Relaxed structures: Pm-3m Ca3BiN(110) on I-43d Bi4Si3O12(110)

2 cells of Ca3BiN(110) on 1 of Bi4Si3O12(110), with [1-1-1] along [1-1-1]; the film is strained by +5.0% and +5.0% in the plane and −1.8% along its normal. The learned potential PET-MAD placed the film on the substrate, for up to three pairs of terminations. DFT then relaxed up to 6 Å on each side of the interface, with the rest of the substrate held and the rest of the film rigid, and the same atoms of each slab alone.

The interface (34 Bi, 42 Ca, 14 N, 60 O and 15 Si atoms), relaxed in r2SCAN+rVV10:
165
Lattice="8.8671 0 0 -2.9557 8.3599 0 0 0 56" pbc="T T F"
O -1.236 4.658 7.041
Bi 5.412 4.82 7.756
O 4.098 3.221 8
O -0.188 2.297 8.184
Si -0.736 3.811 8.315
Bi 0.673 7.048 8.657
O 4.181 0.701 8.908
O 6.651 3.698 9.08
O 4.493 8.1 9.156
Si 3.809 2.229 9.256
O 0.283 4.697 9.262
Bi 0.358 1.004 9.704
O 2.231 2.367 9.692
O 2.39 6.398 9.684
O 4.858 5.55 9.837
Si 3.929 6.907 10.06
O -0.508 7.369 10.375
O 4.603 2.641 10.642
Bi 1.614 4.24 10.943
Bi 6.086 4.132 11.228
O 0.068 2.558 11.441
O 3.819 7.352 11.624
Si -0.735 6.8 11.895
O 0.095 5.418 12.133
O 6.554 6.495 12.1
Bi 4.887 0.674 12.16
O 6.561 2.07 12.432
O 4.516 4.595 12.685
Si -0.73 2.074 12.822
O -0.198 7.901 12.974
O -0.198 0.612 13.239
Bi 4.912 6.947 13.449
O 3.863 2.047 13.519
O 2.121 4.018 13.488
Si 3.695 3.657 13.717
O 2.758 8.207 14.034
O -0.571 3.067 14.107
Bi 1.957 0.736 14.622
Bi 0.479 4.916 14.622
O -2.049 7.246 15.137
O 4.236 4.027 15.21
Si 2.217 7.837 15.527
O 2.385 6.227 15.725
Bi 6.39 2.767 15.795
O 0.643 8.198 15.755
O -1.676 4.792 16.005
O 1.28 3.721 16.27
Si -2.217 6.27 16.432
O 6.037 0.357 16.594
O 5.076 6.287 16.858
O 1.604 1.249 17.108
O 8.032 2.234 17.139
Bi 3.434 4.857 17.069
Si 0.739 2.612 17.337
O 5.34 3.246 17.654
O -1.352 6.754 17.727
Bi 2.997 0 18.242
Bi 7.431 0 18.242
O 0.907 3.246 18.83
O 3.081 6.754 18.757
Si 5.172 2.612 19.147
O 3.599 2.234 19.345
O 6.037 1.249 19.375
Bi -0.999 4.857 19.415
O 0.643 6.287 19.625
O 1.649 0.324 19.95
Si 2.235 6.247 20.027
O 5.67 3.745 20.214
O 2.749 4.78 20.442
Bi 1.973 2.765 20.71
O -2.098 6.216 20.674
O 5.096 8.271 20.765
Si -2.23 7.816 20.979
O 2.473 7.226 21.31
O -0.317 3.905 21.359
Bi 6.308 0.832 21.766
Bi 4.913 4.962 21.913
O 3.918 0.734 22.344
O 3.819 3.24 22.371
Bi 0.392 6.968 22.549
O -1.713 7.977 22.527
Si -0.848 3.823 22.92
O 6.407 4.001 23.055
Si 3.597 1.978 23.371
O 2.005 2.119 23.64
O -0.706 2.29 23.556
O 3.872 8.233 23.595
O -0.085 4.931 23.809
Bi 0.636 0.872 24.525
O 3.292 5.767 24.543
O 1.305 7.351 24.452
Si 3.006 7.336 24.644
O 4.435 1.845 24.715
Ca 6.549 1.897 25.291
Ca 1.243 5.223 25.552
O 3.139 8.173 26.019
Bi 4.56 4.147 26.241
Ca 3.977 0.171 26.577
Bi 1.35 2.348 27.282
N 6.016 2.883 27.399
N 0.285 6.442 27.479
Ca -1.253 4.688 27.712
Bi 4.983 6.549 27.833
Ca 7.455 1.267 28.957
Ca 1.866 5.786 29.036
Ca -1.187 7.716 29.065
Ca 4.667 3.456 29.321
N 0.177 0.375 30.796
Bi 4.626 0.394 30.773
Ca 1.556 2.492 30.795
N 3.15 4.525 30.83
Bi -1.242 4.495 30.94
Ca 4.727 6.64 30.932
Ca 7.581 1.414 32.517
Ca 4.626 3.504 32.517
Ca 1.67 5.594 32.517
Ca -1.286 7.684 32.517
Ca 4.626 0.369 34.211
Bi 1.67 2.459 34.211
N 6.103 2.459 34.211
Ca -1.286 4.549 34.211
N 0.192 6.639 34.211
Bi 4.626 6.639 34.211
Ca 7.581 1.414 35.904
Ca 4.626 3.504 35.904
Ca 1.67 5.594 35.904
Ca -1.286 7.684 35.904
N 0.192 0.369 37.597
Bi 4.626 0.369 37.597
Ca 1.67 2.459 37.597
Bi -1.286 4.549 37.597
N 3.148 4.549 37.597
Ca 4.626 6.639 37.597
Ca 7.581 1.414 39.29
Ca 4.626 3.504 39.29
Ca 1.67 5.594 39.29
Ca -1.286 7.684 39.29
Ca 4.626 0.369 40.983
Bi 1.67 2.459 40.983
N 6.103 2.459 40.983
Ca -1.286 4.549 40.983
N 0.192 6.639 40.983
Bi 4.626 6.639 40.983
Ca 7.581 1.414 42.677
Ca 4.626 3.504 42.677
Ca 1.67 5.594 42.677
Ca -1.286 7.684 42.677
N 0.195 0.37 44.343
Bi 4.561 0.413 44.322
N 3.15 4.55 44.343
Bi -1.35 4.593 44.322
Ca 1.703 2.442 44.36
Ca 4.659 6.622 44.36
Ca 7.503 1.471 45.868
Ca 1.592 5.651 45.868
Ca 4.501 3.599 46.293
Ca -1.41 7.779 46.293
Ca 4.553 0.43 47.632
N 6.228 2.368 47.648
Ca -1.358 4.61 47.632
N 0.316 6.548 47.648
Bi 1.54 2.556 47.769
Bi 4.496 6.736 47.769
Ca 7.635 1.379 49.03
Ca 1.723 5.559 49.03

The strained slab of Pm-3m Ca3BiN(110) alone (14 Bi, 42 Ca and 14 N atoms), relaxed in r2SCAN+rVV10:
70
Lattice="8.8671 0 0 -2.9557 8.3599 0 0 0 36" pbc="T T F"
Ca 7.587 1.394 6.566
Ca 1.677 5.573 6.566
Bi 1.458 2.593 7.825
Bi 4.415 6.772 7.824
N 6.167 2.391 7.937
N 0.256 6.571 7.936
Ca 4.497 0.449 7.966
Ca -1.413 4.632 7.965
Ca 4.428 3.629 9.287
Ca -1.484 7.81 9.289
Ca 7.432 1.505 9.718
Ca 1.521 5.684 9.718
N 0.125 0.4 11.225
Ca 1.631 2.472 11.229
N 3.08 4.58 11.226
Ca 4.586 6.651 11.228
Bi 4.507 0.436 11.254
Bi -1.404 4.616 11.254
Ca 7.522 1.439 12.919
Ca 4.567 3.529 12.919
Ca 1.611 5.619 12.919
Ca -1.345 7.709 12.919
Ca 4.567 0.394 14.613
Bi 1.611 2.484 14.613
N 6.044 2.484 14.613
Ca -1.345 4.574 14.613
N 0.133 6.664 14.613
Bi 4.567 6.664 14.613
Ca 7.522 1.439 16.306
Ca 4.567 3.529 16.306
Ca 1.611 5.619 16.306
Ca -1.345 7.709 16.306
N 0.133 0.394 17.999
Bi 4.567 0.394 17.999
Ca 1.611 2.484 17.999
Bi -1.345 4.574 17.999
N 3.089 4.574 17.999
Ca 4.567 6.664 17.999
Ca 7.522 1.439 19.692
Ca 4.567 3.529 19.692
Ca 1.611 5.619 19.692
Ca -1.345 7.709 19.692
Ca 4.567 0.394 21.386
Bi 1.611 2.484 21.386
N 6.044 2.484 21.386
Ca -1.345 4.574 21.386
N 0.133 6.664 21.386
Bi 4.567 6.664 21.386
Ca 7.522 1.439 23.079
Ca 4.567 3.529 23.079
Ca 1.611 5.619 23.079
Ca -1.345 7.709 23.079
N 0.135 0.394 24.745
Bi 4.502 0.437 24.724
Bi -1.409 4.617 24.724
N 3.091 4.574 24.745
Ca 1.644 2.466 24.762
Ca 4.6 6.646 24.762
Ca 7.444 1.496 26.27
Ca 1.533 5.676 26.27
Ca 4.442 3.623 26.695
Ca -1.469 7.803 26.695
Ca 4.494 0.454 28.035
Ca -1.417 4.634 28.035
N 6.169 2.392 28.05
N 0.257 6.572 28.05
Bi 1.481 2.58 28.171
Bi 4.437 6.76 28.171
Ca 7.576 1.403 29.432
Ca 1.664 5.583 29.432
